Relaxed structures: amorphous Ge47Sn14S24Te15

A learned potential made each cell by melting and quenching, and DFT then relaxed it at 0 K.

A cell of the glass, with its volume free (47 Ge, 24 S, 14 Sn and 15 Te atoms), relaxed in r2SCAN+rVV10:
100
Lattice="13.8477 0 0 0 13.8477 0 0 0 13.8477" pbc="T T T"
Ge 6.967 10.619 0
Ge 4.465 7.839 0.169
Ge 9.381 10.833 0.437
Te 0.296 0.023 0.547
Ge 13.751 9.67 0.583
Te 5.925 4.783 0.744
S 1.879 5.984 0.895
Sn 3.25 12.216 0.984
Ge 1.67 3.755 1.319
Sn 12.884 2.728 1.661
Ge 11.813 8.629 1.715
Sn 4.464 1.268 1.842
Ge 5.827 11.602 1.963
Ge 1.884 9.933 2.079
Te 7.429 0.808 2.402
S 11.084 13.243 2.51
Ge 10.141 1.642 2.564
Te 12.333 6.067 2.599
Ge 2.14 7.418 2.74
Ge 9.663 11.505 2.837
S 3.352 3.485 2.923
Te 8.73 7.972 3.556
Te 4.842 9.745 3.61
S 0.166 1.488 3.69
Ge 7.444 12.371 3.716
Ge 10.905 9.581 3.833
S 0.617 10.956 3.781
S 3.714 0.008 3.918
Ge 4.304 7.133 3.989
Sn 6.498 5.309 4.248
Ge 0.278 7.08 4.307
S 10.486 2.032 4.753
Sn 1.864 2.824 4.848
Sn 10.305 5.518 4.811
Sn 12.169 0.074 5.031
Ge 6.596 2.533 5.325
Sn 13.185 9.355 5.567
Sn 2.518 11.448 5.567
Ge 4.982 0.517 5.745
Ge 0.734 5.09 5.726
S 4.777 4.086 5.863
Ge 7.771 8.22 6.047
Ge 5.79 9.773 6.131
Ge 6.335 12.241 6.104
Ge 3.84 8.116 6.315
S 12.616 4.164 6.388
S 11.415 7.221 6.441
S 7.46 6.057 6.609
Te 10.112 11.229 6.698
Ge 2.846 1.348 6.812
S 1.914 9.186 6.786
S 8.988 0.531 7.239
Ge 9.885 8.661 7.187
Te 0.973 13.439 7.256
Ge 11.395 0.622 7.841
Ge 7.546 2.439 7.771
Ge 1.892 5.364 7.907
Ge 7.3 13.133 8.247
Sn 5.614 4.66 8.257
Ge 3.9 6.75 8.318
Ge 12.093 4.886 8.542
S 4.135 11.501 8.715
S 6.001 1.108 8.83
Te 2.764 3.033 8.89
S 7.019 9.365 8.914
Ge 11.253 12.176 8.907
Te 13.35 10.631 8.966
S 0.188 5.912 9.273
Ge 11.507 2.594 9.384
S 10.319 8.301 9.367
Ge 9.092 3 9.688
Ge 2.825 13.167 9.853
Ge 5.251 10.114 10.109
Ge 3.69 8.2 10.294
Ge 7.93 12.719 10.57
Ge 8.533 9.03 10.749
Ge 9.826 11.264 10.661
Te 8.172 5.217 10.848
Sn 10.993 6.232 10.785
Ge 0.904 11.719 10.897
Ge 8.451 1.191 11.261
Ge 1.955 9.542 11.418
Ge 12.57 2.23 11.575
Ge 6.113 11.679 11.803
Sn 1.26 1.089 11.867
S 4.131 6.694 11.906
Sn 5.084 3.852 12.015
Sn 1.141 5.371 12.072
Te 4.306 13.469 12.226
Te 13.722 8.139 12.252
S 12.591 4.191 12.737
Ge 10.834 12.083 12.704
S 7.067 2.088 12.827
Te 10.535 0.902 12.93
Ge 13.27 11.751 13.026
S 2.623 2.964 13.166
S 3.361 9.944 13.159
Ge 8.29 4.019 13.51
S 6.645 8.444 13.509
Te 10.047 8.34 13.688

A cell of the glass, with its volume free (47 Ge, 24 S, 14 Sn and 15 Te atoms), relaxed in r2SCAN+rVV10:
100
Lattice="13.8126 0 0 0 13.8126 0 0 0 13.8126" pbc="T T T"
Ge 1.968 4.217 0.225
Sn 0.28 10.284 0.494
Sn 10.486 12.255 0.487
S 9.665 1.052 0.589
Sn 10.718 3.934 0.573
Te 11.36 9.133 0.606
Ge 2.179 1.71 0.801
S 6.298 2.265 0.879
Sn 7.948 8.294 0.886
Ge 13.64 0.924 0.986
S 6.733 12.576 1.289
Te 5.714 6.215 1.369
Te 1.333 7.705 1.561
Sn 12.382 6.655 1.76
S 12.662 2.707 2.035
Ge 7.776 0.696 2.091
Ge 12.463 12.881 2.197
Ge 6.439 3.875 2.493
Ge 3.078 5.274 2.943
Te 4.848 9.88 2.878
Ge 3.15 1.5 3.016
Ge 9.257 6.745 3.002
S 13.732 11.231 2.986
Te 9.078 4.018 3.209
S 9.086 10.615 3.291
S 3.799 13.258 3.646
Ge 5.578 7.544 3.73
Ge 4.47 3.41 4.002
S 11.362 13.77 3.998
Sn 2.187 8.989 4.116
Ge 12.498 1.937 4.24
Sn 7.01 11.796 4.2
Ge 1.159 1.856 4.448
Te 0.841 4.513 4.364
Te 11.493 7.442 4.417
S 3.64 6.818 4.718
Ge 7.727 7.113 4.929
Ge 10.47 9.928 4.963
Sn 11.461 4.258 5.569
Sn 12.58 11.745 5.732
Ge 4.238 0.045 5.824
Ge 6.726 0.706 5.943
Ge 5.829 3.08 6.04
Ge 7.195 5.146 6.318
Ge 8.925 8.659 6.52
Ge 2.153 1.25 6.563
Sn 4.801 9.497 6.734
Ge 1.453 5.649 6.805
S 3.588 11.862 6.89
Te 9.649 2.406 7.018
Te 7.376 10.709 7.124
Te 0.004 9.352 7.307
Ge 0.384 13.508 7.386
S 13.01 5.281 7.58
S 5.944 6.51 7.673
Ge 2.204 3.402 7.79
Ge 9.099 4.888 7.945
Te 10.558 12.533 7.887
S 13.181 1.67 8.138
S 7.028 0.389 8.235
Ge 4.562 3.16 8.168
Ge 12.309 7.402 8.232
Ge 9.773 7.439 8.681
Ge 11.117 1.098 8.791
Ge 3.711 12.714 9.068
Ge 5.092 0.983 9.187
Ge 5.75 4.964 9.293
S 4.992 9.182 9.366
S 2.098 6.556 9.516
Ge 1.273 12.528 9.558
S 7.837 4.287 9.81
Sn 12.426 11.026 9.755
Ge 1.193 2.813 9.973
Ge 13.735 7.018 10.288
Ge 1.941 10.134 10.361
Te 9.829 9.815 10.503
Ge 5.2 11.263 10.553
S 11.231 4.12 10.708
Sn 7.257 7.74 10.684
Ge 3.465 7.932 10.662
Ge 13.468 4.547 10.961
Ge 1.201 0.583 11.102
S 5.173 6.188 11.124
Ge 11.053 1.902 11.179
Te 7.708 12.942 11.412
S 0.221 9.009 11.533
Ge 5.617 0.969 11.621
Te 3.283 3.539 11.716
Sn 11.143 7.652 11.865
S 3.345 11.1 12.087
Ge 8.835 1.461 12.269
S 11.988 12.466 12.261
Ge 12.921 0.737 12.418
Ge 3.224 0.959 12.506
Ge 6.852 3.108 12.491
S 6.277 9.208 12.718
Te 8.851 6.212 12.88
S 13.551 4.227 13.205
Sn 3.83 8.847 13.308
Ge 7.973 11.303 13.619

A cell of the glass, with its volume free (47 Ge, 24 S, 14 Sn and 15 Te atoms), relaxed in r2SCAN+rVV10:
100
Lattice="13.7353 0 0 0 13.7353 0 0 0 13.7353" pbc="T T T"
Te 4.387 5.85 0.274
S 12.228 9.357 0.266
Ge 9.962 10.117 0.324
Ge 7.804 6.186 0.49
S 10.019 2.924 0.571
Sn 0.369 3.688 0.762
Ge 8.09 1.495 0.935
S 11.681 5.713 0.895
Sn 2.943 8.327 0.953
S 2.458 1.913 1.171
Te 0.157 12.698 1.197
S 0.825 6.83 1.415
Te 8.922 8.122 1.946
Ge 11.262 13.346 1.883
Ge 6.202 2.715 2.124
S 7.189 11.678 2.113
Ge 5.335 13.277 2.102
S 3.488 11.868 2.335
Ge 3.749 3.462 2.403
Sn 6.156 9.283 2.41
Sn 13.563 10.164 2.549
Ge 7.31 4.874 2.582
S 12.321 1.414 2.859
S 8.884 0.792 3.027
Ge 13.314 7.37 3.366
Sn 1.881 13.653 3.429
Sn 9.844 5.161 3.589
Te 10.987 11.077 3.603
Ge 10.429 2.347 3.769
Te 5.381 6.245 3.936
Te 13.284 4.609 4.114
Ge 2.339 5.355 4.163
Sn 3.372 9.874 4.304
Ge 8.017 11.93 4.291
Ge 6.049 1.685 4.451
S 3.83 2.13 4.538
S 1.55 7.638 4.787
S 1.235 11.272 4.808
S 7.33 9.668 4.885
S 5.83 13.14 5.17
Te 10.837 0.724 5.947
Ge 8.415 4.67 5.851
Te 11.551 8.183 6.102
Ge 11.782 10.934 6.151
Ge 7.211 2.623 6.407
Ge 6.425 6.13 6.394
S 0.525 0.699 6.459
Ge 2.314 4.327 6.502
Ge 12.619 4.243 6.675
Ge 6.729 10.135 7.022
Ge 7.107 12.736 7.083
Sn 0.595 8.076 7.214
S 9.805 11.073 7.243
Sn 0.583 11.893 7.204
Sn 2.827 1.686 7.257
Te 4.07 9.796 7.346
Ge 8.668 0.969 7.381
Ge 10.281 5.006 7.405
Ge 4.445 5.051 7.593
Ge 12.653 1.834 7.767
S 0.592 5.463 7.766
Ge 7.43 7.886 7.886
Ge 9.898 7.362 8.039
Ge 3.41 12.404 7.984
Ge 5.853 3.197 8.363
S 5.628 12.908 8.864
Ge 10.528 11.466 9.354
Ge 9.804 3.942 9.52
Ge 9.545 1.452 9.636
S 1.816 2.023 9.702
Ge 5.511 1.268 9.859
Ge 7.436 4.421 9.868
Te 4.011 6.347 9.889
Te 12.374 9.484 9.903
Ge 11.636 13.725 9.881
Ge 6.65 6.766 10.052
Ge 10.613 7.558 10.407
Te 8.191 10.799 10.4
Sn 13.553 3.543 10.639
Te 2.639 12.117 10.551
Ge 3.532 9.535 10.98
Ge 3.356 1.192 11.136
Ge 7.587 1.288 11.2
Ge 11.187 5.128 11.183
S 7.105 3.455 11.917
Sn 3.663 4.09 11.915
Ge 9.207 8.919 11.93
S 1.255 4.941 12.203
Ge 11.028 1.974 12.296
Ge 7.12 7.675 12.313
Sn 13.621 10.991 12.358
S 1.78 9.031 12.491
Te 10.893 13.005 12.472
S 13.316 1.948 12.698
Te 5.566 9.697 12.942
Sn 7.887 12.939 12.955
Ge 9.904 5.079 13.34
Ge 13.07 7.06 13.26
Ge 2.869 0.02 13.39
S 5.177 13.488 13.509

A cell of the glass, with its volume free (47 Ge, 24 S, 14 Sn and 15 Te atoms), relaxed in r2SCAN+rVV10:
100
Lattice="13.7929 0 0 0 13.7929 0 0 0 13.7929" pbc="T T T"
Ge 10.83 3.432 0.001
Ge 0.94 4.186 0.21
Ge 4.265 6.362 0.366
Ge 10.357 6.872 0.395
Te 5.731 10.824 0.443
S 1.955 9.582 0.514
S 13.129 0.895 0.801
Ge 7.94 6.755 0.959
Ge 8.505 0.054 1.173
Ge 4.399 2.167 1.388
Sn 13.221 9.1 1.414
Ge 7.412 4.388 1.635
S 13.494 11.704 1.888
S 10.334 10.312 2.021
Ge 1.381 0.234 2.319
Ge 10.916 4.15 2.338
S 6.446 0.21 2.429
Ge 11.816 6.498 2.452
Ge 3.301 9.351 2.518
Ge 1.178 3.995 2.674
Ge 4.443 6.157 2.822
Ge 6.558 11.714 2.766
S 5.501 4.155 2.896
Ge 10.197 0.798 3.035
Ge 7.826 8.06 3.019
S 2.647 2.266 3.091
Ge 11.543 12.179 3.104
Ge 8.843 3.16 3.287
Ge 8.549 10.369 3.483
Ge 12.829 3.225 3.587
Te 2.641 11.656 3.84
Ge 9.823 6.924 3.93
Ge 2.373 5.727 3.979
Te 1.34 8.104 4.019
Ge 5.873 7.453 4.324
Te 13.346 0.817 4.494
Ge 5.087 11.501 4.747
Sn 6.779 1.534 4.895
S 8.875 13.652 4.878
S 12.002 10.962 4.972
Ge 8.977 4.899 5.061
S 12.818 4.74 5.346
Ge 4.94 9.251 5.73
S 10.163 8.197 5.811
Ge 9.765 10.557 5.771
Ge 6.879 5.89 5.987
Ge 2.559 4.794 6.302
Ge 5.389 13.406 6.345
Sn 12.725 7.903 6.441
Ge 10.903 4.291 6.563
Sn 2.399 9.77 6.74
Ge 9.694 0.767 6.829
Sn 1.014 2.526 6.827
Te 2.823 0.15 6.942
Te 5.135 4.126 6.916
S 6.857 9.649 6.893
Ge 11.709 2.067 7.442
S 7.852 1.661 7.721
Ge 7.299 7.613 7.737
Sn 12.919 12.976 7.697
Te 1.923 6.868 7.793
S 10.3 12.687 8.011
Te 11.387 6.075 8.533
Te 13.132 9.944 8.729
Sn 6.822 13.263 8.744
Ge 9.44 7.947 8.912
S 5.428 7.424 9.089
Te 3.767 10.991 9.246
Sn 4.54 5.055 9.746
Te 1.34 3.325 9.803
Sn 2.852 0.031 9.944
Te 10.683 2.466 9.897
Sn 10.5 10.228 10.014
S 5.283 1.072 10.138
Sn 0.366 6.237 10.293
S 13.315 13.455 10.305
S 7.616 9.934 10.456
Sn 9.678 13.206 10.628
Ge 13.111 1.852 10.701
Ge 5.426 9.117 10.846
Sn 1.354 10.376 11.015
Te 7.099 4.624 11.235
S 2.389 7.865 11.191
Ge 8.644 7.964 11.215
Ge 5.711 0.524 12.407
S 10.54 5.245 12.532
Sn 6.406 7.122 12.642
Ge 10.62 8.856 12.616
S 12.851 9.448 12.653
Ge 13.03 2.518 13.08
Ge 7.641 12.3 13.054
Te 3.474 3.995 13.235
S 10.935 12.686 13.216
Te 3.153 0.377 13.291
S 8.971 1.919 13.327
Ge 6.821 2.957 13.357
Ge 2.236 7.51 13.414
Ge 13.293 12.488 13.394
S 0.278 6.321 13.556
Ge 9.619 10.848 13.639

A cell of the glass, with its volume free (47 Ge, 24 S, 14 Sn and 15 Te atoms), relaxed in r2SCAN+rVV10:
100
Lattice="13.703 0 0 0 13.703 0 0 0 13.703" pbc="T T T"
Ge 1.946 4.577 0.471
Te 4.529 11.882 0.495
Ge 4.464 4.628 0.646
Sn 12.627 8.438 0.723
Sn 1.707 11.095 0.758
Ge 5.056 2.154 0.99
S 7.07 1.021 1.23
Te 8.062 5.075 1.335
Te 12.487 5.512 1.393
S 2.613 8.619 1.357
Ge 1.725 2.205 2.322
S 12.097 12.108 2.389
S 4.373 5.592 2.708
S 3.912 1.495 2.84
Sn 4.824 8.293 2.781
Te 8.143 11.244 3.012
Sn 1.748 6.44 3.071
Sn 8.181 8.067 3.082
Ge 0.672 11.963 3.164
Sn 8.581 0.761 3.55
Te 11.096 2.388 3.494
S 10.873 8.849 3.733
Ge 10.612 11.086 3.87
S 4.269 10.851 4.109
Ge 0.93 0.562 4.153
Te 7.027 3.223 4.236
Sn 12.305 4.985 4.46
Ge 13.029 8.003 4.577
Te 1.516 4.061 4.68
S 9.617 5.987 4.722
Ge 0.465 10.23 4.869
Ge 12.367 0.801 5.141
S 3.19 7.641 5.075
S 6.957 8.348 5.404
Ge 4.571 2.933 5.469
Ge 2.796 9.828 5.452
Sn 6.458 10.949 5.691
Ge 8.707 4.309 5.909
Ge 11.243 12.368 5.94
Te 4.696 0.254 6.078
Ge 2.156 0.862 6.333
Sn 5.416 6.19 6.288
Te 8.084 0.67 6.664
Sn 9.15 7.623 6.843
Ge 13.296 11.411 6.81
Ge 9.92 2.585 7.248
Te 12.391 7.665 7.16
Ge 12.272 1.761 7.45
Sn 1.64 5.351 7.486
S 7.698 5.452 7.577
Ge 2.888 10.826 7.735
Ge 1.378 12.76 7.75
Te 12.499 4.368 7.756
Ge 9.549 12.462 7.764
Ge 2.259 2.793 7.988
S 8.539 10.426 8.045
S 4.606 7.765 8.095
Te 4.798 3.573 8.165
S 4.969 11.137 8.479
Ge 12.914 9.791 8.565
Ge 5.713 13.391 8.689
Ge 9.541 3.419 9.562
Te 1.617 9.374 9.598
Ge 12.339 0.648 9.747
S 10.118 7.133 9.823
S 7.867 1.93 9.89
Ge 5.781 7.791 9.978
Ge 10.479 12.759 10.004
Ge 0.884 13.457 10.039
Ge 2.249 1.781 10.239
Ge 7.583 9.769 10.151
S 1.949 5.395 10.412
Ge 13.363 6.076 10.457
Ge 11.469 10.535 10.453
Ge 4.499 0.893 10.741
Ge 6.508 5.437 10.8
Ge 8.964 5.452 10.816
Ge 11.315 2.498 11.007
S 6.894 11.756 11.123
Ge 9.749 8.922 11.215
Ge 6.199 2.774 11.253
Ge 1.391 11.515 11.533
Ge 4.062 11.221 11.601
Ge 1.474 3.577 11.819
Ge 4.287 8.716 11.786
Ge 8.712 12.972 11.826
S 12.836 4.022 11.852
S 0.152 7.716 12.241
S 12.838 10.941 12.226
Ge 7.916 1.485 12.716
S 10.202 2.088 13.029
Sn 2.491 7.04 12.951
Ge 3.898 0.553 13.146
Ge 6.334 5.849 13.249
Sn 10.194 5.584 13.318
S 10.112 8.226 13.37
Te 6.267 8.466 13.538
S 9.603 11.793 13.512
Sn 11.752 13.105 13.597
Te 1.291 0.491 13.664

A cell of the glass, with its volume free (47 Ge, 24 S, 14 Sn and 15 Te atoms), relaxed in r2SCAN+rVV10:
100
Lattice="13.8534 0 0 0 13.8534 0 0 0 13.8534" pbc="T T T"
Sn 2.788 11.662 0.248
Sn 6.966 3.568 0.271
S 5.608 8.966 0.31
Ge 11.728 12.109 0.549
Te 0.459 13.338 0.534
Te 10.601 2.855 0.936
Ge 13.161 3.941 0.931
S 1.732 6.725 0.904
Sn 8.158 9.307 0.967
Te 4.656 1.729 1.218
Te 11.549 8.943 1.285
Sn 10.365 6.113 1.472
Sn 4.57 6.746 1.691
Sn 2.229 3.393 1.798
Te 7.094 5.226 2.639
Sn 13.83 7.684 2.608
Ge 3.797 11.029 2.671
Te 6.421 11.785 2.801
S 0.661 10.114 3.12
Te 10.89 12.721 3.082
Sn 0.11 12.792 3.42
S 8.3 8.608 3.527
Ge 4.202 8.706 3.531
S 3.34 4.945 3.577
Sn 10.693 1.789 3.716
Te 0.338 1.972 3.823
Sn 13.266 4.843 3.81
Ge 5.187 0.078 4.034
S 3.021 12.619 4.034
Te 7.789 1.606 4.113
Ge 5.591 3.518 4.129
Ge 6.428 9.493 4.306
S 11.039 4.74 5.063
Ge 1.801 5.718 5.113
Ge 2.739 8.066 5.383
Ge 0.9 9.767 5.432
Sn 10.683 10.433 5.774
Te 12.661 8.066 5.886
S 6.41 4.744 6.024
S 8.288 12.179 6.175
Ge 6.151 13.047 6.23
Sn 0.991 12.408 6.482
Ge 0.405 1.569 6.591
Te 10.994 1.155 6.656
Te 3.174 2.169 6.685
Ge 6.147 9.435 6.799
Sn 7.995 2.567 6.889
Ge 11.465 3.719 7.066
S 13.69 3.759 7.133
Ge 4.389 7.758 7.243
Ge 2.674 4.716 7.278
S 4.983 11.311 7.258
S 12.433 11.763 7.391
Ge 5.02 5.376 7.693
S 6.416 0.752 7.828
S 8.745 6.777 8.002
S 9.708 10.053 8.341
Ge 8.743 12.17 8.396
Ge 7.845 8.772 8.501
Ge 12.358 8.335 8.635
Te 0.951 9.512 8.685
Ge 2.604 12.92 8.99
Sn 11.158 13.324 8.966
Ge 3.226 1.47 9.264
Ge 3.141 8.206 9.317
Ge 11.042 4.636 9.386
Ge 1.365 4.738 9.43
Ge 13.081 6.102 9.525
Ge 6.296 4.505 9.774
Ge 8.743 5.547 9.981
Ge 6.945 12.335 10.145
S 8.789 1.918 10.235
Ge 1.079 2.382 10.218
Ge 5.267 2.22 10.488
Ge 4.466 11.996 10.487
S 0.905 13.013 10.554
S 11.998 3.03 10.688
Ge 2.744 6.259 10.778
Ge 0.527 10.853 10.944
Ge 7.715 8.95 10.962
Ge 3.986 9.697 10.996
Ge 10.74 1.221 11.091
Ge 7.169 0.69 11.234
Te 11.821 10.934 11.213
Ge 5.063 5.901 11.449
Ge 9.426 7.344 11.689
S 8.087 11.046 11.677
Ge 13.083 6.937 11.891
Ge 5.652 8.269 12.025
Ge 11.417 8.643 12.435
S 1.735 2.613 12.463
Ge 2.061 9.749 12.489
Ge 3.964 2.55 12.593
Ge 1.508 7.374 12.638
S 4.303 12.943 12.606
S 4.617 4.706 13.345
S 12.038 5.445 13.312
Ge 10.592 0.466 13.532
Te 7.995 0.126 13.715
S 8.44 6.779 13.708
